Relaxed structures from a DFT study of the reaction Ga (adatom) + As (top layer) → Ga (top layer) + As (adatom) (incorporation of an adatom) on clean Si(001)-2×1, with its top layer of As

They can include metastable forms and reference structures, such as a clean host or a free molecule. Learned potentials proposed many of the starting structures, and made any amorphous part.

A slab (As16GaH32Si96, net moment 1 μB), relaxed in r2SCAN+rVV10 with the first 64 atoms held:
145
Lattice="15.3748 0 0 0 15.3748 0 0 0 25" pbc="T T F"
H 1.922 0.789 6
H 5.766 0.789 6
H 9.609 0.789 6
H 13.453 0.789 6
H 1.922 3.055 6
H 5.766 3.055 6
H 9.609 3.055 6
H 13.453 3.055 6
H 1.922 4.633 6
H 5.766 4.633 6
H 9.609 4.633 6
H 13.453 4.633 6
H 1.922 6.899 6
H 5.766 6.899 6
H 9.609 6.899 6
H 13.453 6.899 6
H 1.922 8.476 6
H 5.766 8.476 6
H 9.609 8.476 6
H 13.453 8.476 6
H 1.922 10.742 6
H 5.766 10.742 6
H 9.609 10.742 6
H 13.453 10.742 6
H 1.922 12.32 6
H 5.766 12.32 6
H 9.609 12.32 6
H 13.453 12.32 6
H 1.922 14.586 6
H 5.766 14.586 6
H 9.609 14.586 6
H 13.453 14.586 6
Si 1.922 1.922 6.968
Si 5.766 1.922 6.968
Si 9.609 1.922 6.968
Si 13.453 1.922 6.968
Si 1.922 5.766 6.968
Si 5.766 5.766 6.968
Si 9.609 5.766 6.968
Si 13.453 5.766 6.968
Si 1.922 9.609 6.968
Si 5.766 9.609 6.968
Si 9.609 9.609 6.968
Si 13.453 9.609 6.968
Si 1.922 13.453 6.968
Si 5.766 13.453 6.968
Si 9.609 13.453 6.968
Si 13.453 13.453 6.968
Si 0 1.922 8.327
Si 3.844 1.922 8.327
Si 7.687 1.922 8.327
Si 11.531 1.922 8.327
Si 0 5.766 8.327
Si 3.844 5.766 8.327
Si 7.687 5.766 8.327
Si 11.531 5.766 8.327
Si 0 9.609 8.327
Si 3.844 9.609 8.327
Si 7.687 9.609 8.327
Si 11.531 9.609 8.327
Si 0 13.453 8.327
Si 3.844 13.453 8.327
Si 7.687 13.453 8.327
Si 11.531 13.453 8.327
Si 3.888 0 9.684
Si 7.645 0 9.684
Si 11.574 0 9.685
Si 15.331 0 9.684
Si 3.882 3.84 9.677
Si 7.652 3.847 9.689
Si 11.566 3.846 9.689
Si 15.337 3.84 9.677
Si 3.886 7.687 9.683
Si 7.644 7.687 9.688
Si 11.574 7.687 9.688
Si 15.332 7.687 9.683
Si 3.881 11.535 9.675
Si 7.654 11.528 9.69
Si 11.565 11.528 9.69
Si 15.338 11.535 9.675
Si 1.922 0.001 10.933
Si 9.609 0.001 10.937
Si 1.922 3.844 10.932
Si 1.922 7.687 10.934
Si 9.609 7.688 10.945
Si 1.922 11.532 10.932
Si 9.609 3.875 10.964
Si 9.609 11.496 10.969
Si 5.758 3.835 11.134
Si 13.46 3.835 11.133
Si 5.757 11.543 11.13
Si 13.462 11.543 11.13
Si 5.767 0.001 11.154
Si 13.452 0.001 11.154
Si 5.762 7.686 11.151
Si 13.457 7.686 11.151
Si 1.922 1.922 12.229
Si 9.609 1.93 12.232
Si 1.921 5.765 12.23
Si 1.922 9.61 12.229
Si 9.609 13.446 12.231
Si 1.922 13.453 12.228
Si 9.609 5.801 12.289
Si 9.609 9.571 12.297
Si 5.75 5.744 12.546
Si 13.468 5.744 12.546
Si 5.741 9.632 12.537
Si 13.477 9.632 12.537
Si 5.764 1.925 12.566
Si 13.455 1.925 12.566
Si 5.762 13.451 12.565
Si 13.456 13.451 12.565
Si 0.172 1.924 13.744
Si 3.672 1.923 13.744
Si 7.857 1.93 13.746
Si 11.361 1.929 13.746
Si 0.169 5.765 13.741
Si 3.674 5.765 13.741
Si 0.171 9.61 13.741
Si 3.672 9.61 13.741
Si 0.172 13.453 13.744
Si 3.671 13.452 13.744
Si 7.857 13.456 13.744
Si 11.362 13.456 13.744
Si 7.805 5.77 13.765
Si 11.414 5.769 13.766
Si 7.789 9.593 13.759
Si 11.429 9.593 13.759
As 0.643 0.001 15.17
As 3.2 0 15.17
As 8.331 0.002 15.173
As 10.887 0.002 15.173
As 0.643 3.845 15.17
As 3.2 3.845 15.17
As 8.329 3.849 15.181
As 10.889 3.849 15.181
As 0.636 7.688 15.166
As 3.207 7.688 15.165
As 7.788 7.689 15.195
As 11.432 7.688 15.195
As 0.643 11.53 15.17
As 3.2 11.53 15.169
As 8.33 11.522 15.172
As 10.889 11.522 15.173
Ga 9.61 8.758 16.855

A slab (As16GaH32Si96, net moment 1 μB), relaxed in r2SCAN+rVV10 with the first 64 atoms held:
145
Lattice="15.3748 0 0 0 15.3748 0 0 0 25" pbc="T T F"
H 1.922 0.789 6
H 5.766 0.789 6
H 9.609 0.789 6
H 13.453 0.789 6
H 1.922 3.055 6
H 5.766 3.055 6
H 9.609 3.055 6
H 13.453 3.055 6
H 1.922 4.633 6
H 5.766 4.633 6
H 9.609 4.633 6
H 13.453 4.633 6
H 1.922 6.899 6
H 5.766 6.899 6
H 9.609 6.899 6
H 13.453 6.899 6
H 1.922 8.476 6
H 5.766 8.476 6
H 9.609 8.476 6
H 13.453 8.476 6
H 1.922 10.742 6
H 5.766 10.742 6
H 9.609 10.742 6
H 13.453 10.742 6
H 1.922 12.32 6
H 5.766 12.32 6
H 9.609 12.32 6
H 13.453 12.32 6
H 1.922 14.586 6
H 5.766 14.586 6
H 9.609 14.586 6
H 13.453 14.586 6
Si 1.922 1.922 6.968
Si 5.766 1.922 6.968
Si 9.609 1.922 6.968
Si 13.453 1.922 6.968
Si 1.922 5.766 6.968
Si 5.766 5.766 6.968
Si 9.609 5.766 6.968
Si 13.453 5.766 6.968
Si 1.922 9.609 6.968
Si 5.766 9.609 6.968
Si 9.609 9.609 6.968
Si 13.453 9.609 6.968
Si 1.922 13.453 6.968
Si 5.766 13.453 6.968
Si 9.609 13.453 6.968
Si 13.453 13.453 6.968
Si 0 1.922 8.327
Si 3.844 1.922 8.327
Si 7.687 1.922 8.327
Si 11.531 1.922 8.327
Si 0 5.766 8.327
Si 3.844 5.766 8.327
Si 7.687 5.766 8.327
Si 11.531 5.766 8.327
Si 0 9.609 8.327
Si 3.844 9.609 8.327
Si 7.687 9.609 8.327
Si 11.531 9.609 8.327
Si 0 13.453 8.327
Si 3.844 13.453 8.327
Si 7.687 13.453 8.327
Si 11.531 13.453 8.327
Si 7.658 0.004 9.691
Si 11.566 0.005 9.689
Si 3.879 3.84 9.674
Si 7.641 3.843 9.686
Si 11.575 3.844 9.684
Si 15.334 3.843 9.678
Si 3.889 7.691 9.684
Si 7.659 7.683 9.702
Si 11.55 7.683 9.709
Si 15.338 7.692 9.674
Si 3.882 11.535 9.678
Si 7.644 11.531 9.684
Si 11.574 11.53 9.683
Si 15.332 11.532 9.682
Si 3.879 15.37 9.672
Si 15.341 15.37 9.672
Si 1.923 -0.001 10.931
Si 1.92 3.843 10.931
Si 9.61 3.846 10.937
Si 1.923 7.688 10.931
Si 1.921 11.532 10.931
Si 9.611 11.527 10.936
Si 9.615 0.039 10.974
Si 9.597 7.652 11.019
Si 5.748 3.835 11.134
Si 13.462 3.842 11.142
Si 5.769 7.7 11.15
Si 13.463 7.703 11.13
Si 5.756 11.54 11.139
Si 13.456 11.534 11.148
Si 5.754 15.357 11.121
Si 13.467 15.36 11.122
Si 1.924 1.921 12.227
Si 1.92 5.766 12.226
Si 1.92 9.61 12.226
Si 1.926 13.453 12.227
Si 9.621 13.461 12.226
Si 9.617 1.972 12.3
Si 9.596 5.693 12.339
Si 9.595 9.623 12.274
Si 5.736 1.888 12.522
Si 13.486 1.894 12.525
Si 5.736 5.762 12.532
Si 13.484 5.786 12.527
Si 5.757 9.637 12.561
Si 13.461 9.617 12.563
Si 5.766 13.456 12.563
Si 13.464 13.456 12.56
Si 0.175 1.919 13.738
Si 3.673 1.917 13.738
Si 7.785 1.876 13.736
Si 11.445 1.916 13.745
Si 0.173 5.766 13.738
Si 3.669 5.762 13.734
Si 0.174 9.611 13.742
Si 3.67 9.614 13.738
Si 0.176 13.454 13.742
Si 3.675 13.454 13.743
Si 7.868 13.485 13.737
Si 11.374 13.462 13.74
Si 7.735 5.625 13.8
Si 11.457 5.78 13.764
Si 11.386 9.605 13.763
Si 7.805 9.748 13.794
Ga 8.63 7.676 14.689
As 0.645 0.001 15.169
As 3.202 0 15.169
As 8.338 0.004 15.168
As 10.899 0.01 15.173
As 7.542 3.727 15.235
As 0.636 3.843 15.163
As 3.205 3.842 15.162
As 11.693 3.838 15.198
As 0.647 7.687 15.166
As 3.204 7.686 15.16
As 11.063 7.684 15.217
As 0.643 11.533 15.17
As 3.199 11.532 15.169
As 10.914 11.549 15.181
As 8.355 11.623 15.203
As 9.636 3.686 16.502

A slab (As16GaH32Si96, net moment 1 μB), relaxed in r2SCAN+rVV10 with the first 64 atoms held:
145
Lattice="15.3748 0 0 0 15.3748 0 0 0 25" pbc="T T F"
H 1.922 0.789 6
H 5.766 0.789 6
H 9.609 0.789 6
H 13.453 0.789 6
H 1.922 3.055 6
H 5.766 3.055 6
H 9.609 3.055 6
H 13.453 3.055 6
H 1.922 4.633 6
H 5.766 4.633 6
H 9.609 4.633 6
H 13.453 4.633 6
H 1.922 6.899 6
H 5.766 6.899 6
H 9.609 6.899 6
H 13.453 6.899 6
H 1.922 8.476 6
H 5.766 8.476 6
H 9.609 8.476 6
H 13.453 8.476 6
H 1.922 10.742 6
H 5.766 10.742 6
H 9.609 10.742 6
H 13.453 10.742 6
H 1.922 12.32 6
H 5.766 12.32 6
H 9.609 12.32 6
H 13.453 12.32 6
H 1.922 14.586 6
H 5.766 14.586 6
H 9.609 14.586 6
H 13.453 14.586 6
Si 1.922 1.922 6.968
Si 5.766 1.922 6.968
Si 9.609 1.922 6.968
Si 13.453 1.922 6.968
Si 1.922 5.766 6.968
Si 5.766 5.766 6.968
Si 9.609 5.766 6.968
Si 13.453 5.766 6.968
Si 1.922 9.609 6.968
Si 5.766 9.609 6.968
Si 9.609 9.609 6.968
Si 13.453 9.609 6.968
Si 1.922 13.453 6.968
Si 5.766 13.453 6.968
Si 9.609 13.453 6.968
Si 13.453 13.453 6.968
Si 0 1.922 8.327
Si 3.844 1.922 8.327
Si 7.687 1.922 8.327
Si 11.531 1.922 8.327
Si 0 5.766 8.327
Si 3.844 5.766 8.327
Si 7.687 5.766 8.327
Si 11.531 5.766 8.327
Si 0 9.609 8.327
Si 3.844 9.609 8.327
Si 7.687 9.609 8.327
Si 11.531 9.609 8.327
Si 0 13.453 8.327
Si 3.844 13.453 8.327
Si 7.687 13.453 8.327
Si 11.531 13.453 8.327
Si 7.647 0 9.68
Si 11.588 0 9.674
Si 15.34 0 9.68
Si 3.855 3.832 9.663
Si 7.643 3.845 9.686
Si 15.318 3.843 9.681
Si 11.538 3.857 9.709
Si 3.893 7.687 9.691
Si 7.648 7.686 9.693
Si 11.557 7.683 9.704
Si 15.331 7.687 9.684
Si 3.897 11.531 9.681
Si 7.656 11.53 9.684
Si 11.595 11.535 9.672
Si 15.35 11.534 9.677
Si 3.889 15.373 9.68
Si 9.623 0.017 10.912
Si 1.905 3.839 10.932
Si 1.923 7.684 10.934
Si 1.936 11.526 10.934
Si 9.636 11.548 10.915
Si 1.927 15.37 10.933
Si 9.571 3.912 11.003
Si 9.591 7.704 10.983
Si 13.464 0.003 11.143
Si 5.73 3.793 11.095
Si 13.44 3.847 11.149
Si 5.774 11.516 11.148
Si 13.477 11.544 11.132
Si 5.766 15.357 11.145
Si 5.777 7.672 11.166
Si 13.454 7.689 11.154
Si 1.924 1.917 12.228
Si 9.621 1.932 12.217
Si 1.903 5.76 12.23
Si 1.947 9.604 12.233
Si 9.642 9.655 12.242
Si 1.936 13.448 12.229
Si 9.634 13.471 12.209
Si 9.536 5.834 12.382
Si 5.701 5.681 12.494
Si 13.494 9.633 12.542
Si 5.761 1.899 12.555
Si 13.463 1.921 12.559
Si 13.446 5.761 12.57
Si 5.793 9.61 12.582
Si 5.778 13.44 12.564
Si 13.474 13.459 12.557
Si 7.867 1.83 13.717
Si 0.175 1.917 13.744
Si 3.675 1.913 13.743
Si 11.375 1.921 13.731
Si 3.66 5.744 13.732
Si 0.193 9.609 13.74
Si 11.435 9.636 13.733
Si 0.186 13.449 13.742
Si 3.686 13.445 13.745
Si 7.884 13.47 13.721
Si 11.384 13.469 13.727
Si 7.652 5.538 13.831
Si 0.16 5.764 13.75
Si 11.379 5.791 13.793
Si 3.697 9.599 13.751
Si 7.883 9.751 13.755
Ga 8.776 7.927 15.084
As 10.905 0.003 15.164
As 8.36 3.676 15.183
As 0.64 3.837 15.173
As 3.198 3.835 15.17
As 10.914 3.819 15.179
As 0.651 7.687 15.168
As 3.222 7.667 15.166
As 11.219 7.751 15.235
As 0.656 11.528 15.171
As 3.212 11.525 15.173
As 8.376 11.622 15.184
As 10.939 11.561 15.164
As 8.343 15.343 15.161
As 0.65 15.369 15.171
As 3.207 15.368 15.17
As 7.001 6.607 15.855

A slab (As16GaH32Si96, net moment 1 μB), relaxed in r2SCAN+rVV10 with the first 64 atoms held:
145
Lattice="15.3748 0 0 0 15.3748 0 0 0 25" pbc="T T F"
H 1.922 0.789 6
H 5.766 0.789 6
H 9.609 0.789 6
H 13.453 0.789 6
H 1.922 3.055 6
H 5.766 3.055 6
H 9.609 3.055 6
H 13.453 3.055 6
H 1.922 4.633 6
H 5.766 4.633 6
H 9.609 4.633 6
H 13.453 4.633 6
H 1.922 6.899 6
H 5.766 6.899 6
H 9.609 6.899 6
H 13.453 6.899 6
H 1.922 8.476 6
H 5.766 8.476 6
H 9.609 8.476 6
H 13.453 8.476 6
H 1.922 10.742 6
H 5.766 10.742 6
H 9.609 10.742 6
H 13.453 10.742 6
H 1.922 12.32 6
H 5.766 12.32 6
H 9.609 12.32 6
H 13.453 12.32 6
H 1.922 14.586 6
H 5.766 14.586 6
H 9.609 14.586 6
H 13.453 14.586 6
Si 1.922 1.922 6.968
Si 5.766 1.922 6.968
Si 9.609 1.922 6.968
Si 13.453 1.922 6.968
Si 1.922 5.766 6.968
Si 5.766 5.766 6.968
Si 9.609 5.766 6.968
Si 13.453 5.766 6.968
Si 1.922 9.609 6.968
Si 5.766 9.609 6.968
Si 9.609 9.609 6.968
Si 13.453 9.609 6.968
Si 1.922 13.453 6.968
Si 5.766 13.453 6.968
Si 9.609 13.453 6.968
Si 13.453 13.453 6.968
Si 0 1.922 8.327
Si 3.844 1.922 8.327
Si 7.687 1.922 8.327
Si 11.531 1.922 8.327
Si 0 5.766 8.327
Si 3.844 5.766 8.327
Si 7.687 5.766 8.327
Si 11.531 5.766 8.327
Si 0 9.609 8.327
Si 3.844 9.609 8.327
Si 7.687 9.609 8.327
Si 11.531 9.609 8.327
Si 0 13.453 8.327
Si 3.844 13.453 8.327
Si 7.687 13.453 8.327
Si 11.531 13.453 8.327
Si 3.888 0.002 9.68
Si 7.647 0 9.68
Si 11.588 0 9.674
Si 15.339 0 9.68
Si 3.897 3.843 9.681
Si 7.655 3.844 9.684
Si 11.595 3.84 9.671
Si 15.35 3.841 9.677
Si 3.893 7.687 9.691
Si 7.648 7.688 9.693
Si 11.557 7.692 9.705
Si 15.332 7.688 9.684
Si 3.856 11.542 9.663
Si 7.643 11.529 9.686
Si 11.538 11.518 9.709
Si 15.318 11.532 9.681
Si 1.927 0.005 10.933
Si 1.936 3.849 10.934
Si 9.636 3.827 10.915
Si 1.923 7.691 10.934
Si 1.905 11.536 10.932
Si 9.623 15.358 10.912
Si 9.591 7.672 10.983
Si 9.572 11.462 11.003
Si 5.766 0.018 11.144
Si 13.476 3.831 11.133
Si 5.774 3.859 11.148
Si 13.44 11.527 11.149
Si 5.73 11.582 11.095
Si 13.464 15.371 11.144
Si 5.777 7.704 11.166
Si 13.454 7.685 11.153
Si 1.936 1.927 12.229
Si 9.634 1.904 12.209
Si 9.642 5.72 12.241
Si 1.946 5.771 12.233
Si 1.904 9.615 12.229
Si 9.62 13.442 12.217
Si 1.923 13.458 12.228
Si 9.535 9.54 12.384
Si 13.494 5.741 12.542
Si 5.703 9.694 12.495
Si 5.777 1.936 12.563
Si 13.474 1.916 12.557
Si 5.792 5.766 12.581
Si 13.446 9.613 12.57
Si 5.76 13.476 12.555
Si 13.462 13.453 12.56
Si 0.186 1.926 13.743
Si 3.686 1.929 13.745
Si 7.883 1.905 13.721
Si 11.383 1.905 13.727
Si 11.435 5.738 13.732
Si 0.193 5.766 13.74
Si 0.161 9.611 13.75
Si 3.661 9.631 13.732
Si 0.174 13.458 13.744
Si 3.674 13.461 13.743
Si 7.865 13.546 13.716
Si 11.373 13.453 13.732
Si 7.883 5.624 13.752
Si 3.697 5.775 13.751
Si 11.38 9.582 13.793
Si 7.652 9.835 13.835
Ga 8.778 7.443 15.086
As 0.65 0.005 15.171
As 3.207 0.006 15.171
As 8.341 0.032 15.161
As 0.656 3.847 15.172
As 8.374 3.754 15.183
As 10.937 3.814 15.164
As 3.213 3.85 15.174
As 11.22 7.622 15.236
As 0.652 7.688 15.168
As 3.223 7.708 15.167
As 0.64 11.537 15.173
As 3.199 11.54 15.171
As 10.913 11.554 15.178
As 8.359 11.702 15.184
As 10.902 15.371 15.164
As 6.992 8.752 15.85

A slab (As16GaH32Si96, net moment 1 μB), relaxed in r2SCAN+rVV10 with the first 64 atoms held:
145
Lattice="15.3748 0 0 0 15.3748 0 0 0 25" pbc="T T F"
H 1.922 0.789 6
H 5.766 0.789 6
H 9.609 0.789 6
H 13.453 0.789 6
H 1.922 3.055 6
H 5.766 3.055 6
H 9.609 3.055 6
H 13.453 3.055 6
H 1.922 4.633 6
H 5.766 4.633 6
H 9.609 4.633 6
H 13.453 4.633 6
H 1.922 6.899 6
H 5.766 6.899 6
H 9.609 6.899 6
H 13.453 6.899 6
H 1.922 8.476 6
H 5.766 8.476 6
H 9.609 8.476 6
H 13.453 8.476 6
H 1.922 10.742 6
H 5.766 10.742 6
H 9.609 10.742 6
H 13.453 10.742 6
H 1.922 12.32 6
H 5.766 12.32 6
H 9.609 12.32 6
H 13.453 12.32 6
H 1.922 14.586 6
H 5.766 14.586 6
H 9.609 14.586 6
H 13.453 14.586 6
Si 1.922 1.922 6.968
Si 5.766 1.922 6.968
Si 9.609 1.922 6.968
Si 13.453 1.922 6.968
Si 1.922 5.766 6.968
Si 5.766 5.766 6.968
Si 9.609 5.766 6.968
Si 13.453 5.766 6.968
Si 1.922 9.609 6.968
Si 5.766 9.609 6.968
Si 9.609 9.609 6.968
Si 13.453 9.609 6.968
Si 1.922 13.453 6.968
Si 5.766 13.453 6.968
Si 9.609 13.453 6.968
Si 13.453 13.453 6.968
Si 0 1.922 8.327
Si 3.844 1.922 8.327
Si 7.687 1.922 8.327
Si 11.531 1.922 8.327
Si 0 5.766 8.327
Si 3.844 5.766 8.327
Si 7.687 5.766 8.327
Si 11.531 5.766 8.327
Si 0 9.609 8.327
Si 3.844 9.609 8.327
Si 7.687 9.609 8.327
Si 11.531 9.609 8.327
Si 0 13.453 8.327
Si 3.844 13.453 8.327
Si 7.687 13.453 8.327
Si 11.531 13.453 8.327
Si 3.859 0.004 9.691
Si 7.671 0.005 9.693
Si 3.875 3.84 9.681
Si 7.648 3.843 9.687
Si 11.569 3.844 9.676
Si 15.336 3.843 9.675
Si 3.87 7.683 9.704
Si 7.676 7.683 9.704
Si 11.532 7.692 9.69
Si 15.365 7.691 9.674
Si 3.883 11.535 9.68
Si 7.642 11.532 9.686
Si 11.575 11.531 9.682
Si 15.332 11.532 9.681
Si 11.548 15.371 9.668
Si 15.362 15.37 9.67
Si 1.914 3.842 10.947
Si 9.615 3.847 10.947
Si 1.92 11.53 10.933
Si 9.611 11.528 10.933
Si 1.91 0.047 10.999
Si 9.626 0.053 10.994
Si 1.915 7.63 11.007
Si 9.609 7.635 11.044
Si 13.456 15.307 11.05
Si 5.754 3.832 11.128
Si 13.455 3.843 11.114
Si 5.78 7.72 11.129
Si 13.455 7.759 11.055
Si 5.755 11.542 11.148
Si 13.456 11.534 11.145
Si 5.763 15.344 11.105
Si 1.917 9.602 12.233
Si 1.92 13.457 12.234
Si 9.623 13.463 12.226
Si 1.883 1.99 12.337
Si 9.65 1.995 12.337
Si 9.598 9.625 12.273
Si 13.455 1.824 12.4
Si 1.896 5.683 12.353
Si 9.625 5.665 12.388
Si 13.462 5.86 12.397
Si 5.761 1.865 12.494
Si 5.765 5.79 12.485
Si 13.46 13.453 12.547
Si 5.761 9.637 12.568
Si 13.46 9.621 12.55
Si 5.767 13.461 12.57
Si 0.001 1.921 13.742
Si 3.74 1.902 13.748
Si 7.786 1.876 13.74
Si 11.535 1.928 13.741
Si 0.005 5.76 13.744
Si 0.165 9.606 13.742
Si 3.667 9.612 13.746
Si 0.165 13.457 13.741
Si 7.874 13.491 13.741
Si 11.379 13.466 13.735
Si 7.721 5.638 13.803
Si 3.764 5.773 13.75
Si 11.557 5.767 13.755
Si 11.392 9.608 13.758
Si 7.814 9.75 13.798
Si 3.669 13.459 13.752
Ga 8.655 7.678 14.682
As 12.161 3.841 15.146
As 14.771 3.84 15.145
As 0.605 0.013 15.163
As 3.176 0.007 15.176
As 8.359 0.01 15.167
As 10.933 0.019 15.16
As 7.892 3.745 15.245
As 3.636 3.837 15.202
As 0.615 7.671 15.161
As 3.187 7.681 15.165
As 11.091 7.677 15.201
As 0.633 11.532 15.172
As 3.188 11.533 15.175
As 8.365 11.627 15.205
As 10.924 11.553 15.177
As 5.738 3.244 16.297

A slab (As16GaH32Si96, net moment 1 μB), relaxed in r2SCAN+rVV10 with the first 64 atoms held:
145
Lattice="15.3748 0 0 0 15.3748 0 0 0 25" pbc="T T F"
H 1.922 0.789 6
H 5.766 0.789 6
H 9.609 0.789 6
H 13.453 0.789 6
H 1.922 3.055 6
H 5.766 3.055 6
H 9.609 3.055 6
H 13.453 3.055 6
H 1.922 4.633 6
H 5.766 4.633 6
H 9.609 4.633 6
H 13.453 4.633 6
H 1.922 6.899 6
H 5.766 6.899 6
H 9.609 6.899 6
H 13.453 6.899 6
H 1.922 8.476 6
H 5.766 8.476 6
H 9.609 8.476 6
H 13.453 8.476 6
H 1.922 10.742 6
H 5.766 10.742 6
H 9.609 10.742 6
H 13.453 10.742 6
H 1.922 12.32 6
H 5.766 12.32 6
H 9.609 12.32 6
H 13.453 12.32 6
H 1.922 14.586 6
H 5.766 14.586 6
H 9.609 14.586 6
H 13.453 14.586 6
Si 1.922 1.922 6.968
Si 5.766 1.922 6.968
Si 9.609 1.922 6.968
Si 13.453 1.922 6.968
Si 1.922 5.766 6.968
Si 5.766 5.766 6.968
Si 9.609 5.766 6.968
Si 13.453 5.766 6.968
Si 1.922 9.609 6.968
Si 5.766 9.609 6.968
Si 9.609 9.609 6.968
Si 13.453 9.609 6.968
Si 1.922 13.453 6.968
Si 5.766 13.453 6.968
Si 9.609 13.453 6.968
Si 13.453 13.453 6.968
Si 0 1.922 8.327
Si 3.844 1.922 8.327
Si 7.687 1.922 8.327
Si 11.531 1.922 8.327
Si 0 5.766 8.327
Si 3.844 5.766 8.327
Si 7.687 5.766 8.327
Si 11.531 5.766 8.327
Si 0 9.609 8.327
Si 3.844 9.609 8.327
Si 7.687 9.609 8.327
Si 11.531 9.609 8.327
Si 0 13.453 8.327
Si 3.844 13.453 8.327
Si 7.687 13.453 8.327
Si 11.531 13.453 8.327
Si 3.888 0 9.683
Si 7.646 0 9.683
Si 11.58 0 9.68
Si 15.334 0 9.683
Si 3.88 3.839 9.674
Si 7.652 3.847 9.69
Si 11.569 3.846 9.686
Si 15.337 3.84 9.675
Si 3.891 7.687 9.69
Si 7.645 7.687 9.692
Si 11.56 7.687 9.699
Si 15.329 7.687 9.682
Si 3.88 11.536 9.674
Si 7.653 11.528 9.69
Si 11.569 11.528 9.685
Si 15.338 11.535 9.675
Si 1.924 0 10.932
Si 9.616 0 10.926
Si 1.921 3.841 10.93
Si 1.92 7.687 10.931
Si 1.921 11.533 10.93
Si 9.615 3.869 10.959
Si 9.595 7.687 10.973
Si 9.615 11.505 10.959
Si 5.766 0 11.15
Si 13.456 0 11.15
Si 5.753 3.828 11.13
Si 13.462 3.83 11.129
Si 5.753 11.546 11.13
Si 13.463 11.545 11.129
Si 5.771 7.687 11.165
Si 13.451 7.687 11.151
Si 1.925 1.921 12.228
Si 9.618 1.923 12.224
Si 1.914 5.764 12.225
Si 1.915 9.611 12.225
Si 1.925 13.454 12.228
Si 9.618 13.452 12.224
Si 9.588 5.782 12.308
Si 9.588 9.592 12.308
Si 5.745 5.73 12.546
Si 13.466 5.739 12.539
Si 5.745 9.645 12.545
Si 13.467 9.637 12.538
Si 5.768 1.919 12.565
Si 13.459 1.921 12.563
Si 5.768 13.456 12.565
Si 13.459 13.454 12.563
Si 0.174 1.921 13.742
Si 3.675 1.921 13.743
Si 7.867 1.897 13.738
Si 11.368 1.92 13.742
Si 0.166 5.761 13.739
Si 3.665 5.758 13.733
Si 0.166 9.615 13.738
Si 3.665 9.616 13.733
Si 0.174 13.454 13.742
Si 3.675 13.454 13.744
Si 7.868 13.477 13.738
Si 11.368 13.454 13.742
Si 7.776 5.65 13.795
Si 11.412 5.746 13.759
Si 11.414 9.629 13.759
Si 7.777 9.723 13.794
Ga 8.266 7.686 14.965
As 0.644 0 15.17
As 3.201 0 15.171
As 8.336 0 15.165
As 10.895 0 15.171
As 0.64 3.843 15.169
As 3.197 3.843 15.168
As 8.338 3.765 15.198
As 10.901 3.83 15.188
As 0.635 7.688 15.162
As 3.201 7.687 15.154
As 11.701 7.688 15.198
As 0.64 11.532 15.169
As 3.197 11.531 15.168
As 10.901 11.545 15.188
As 8.338 11.609 15.198
As 9.814 7.708 16.772
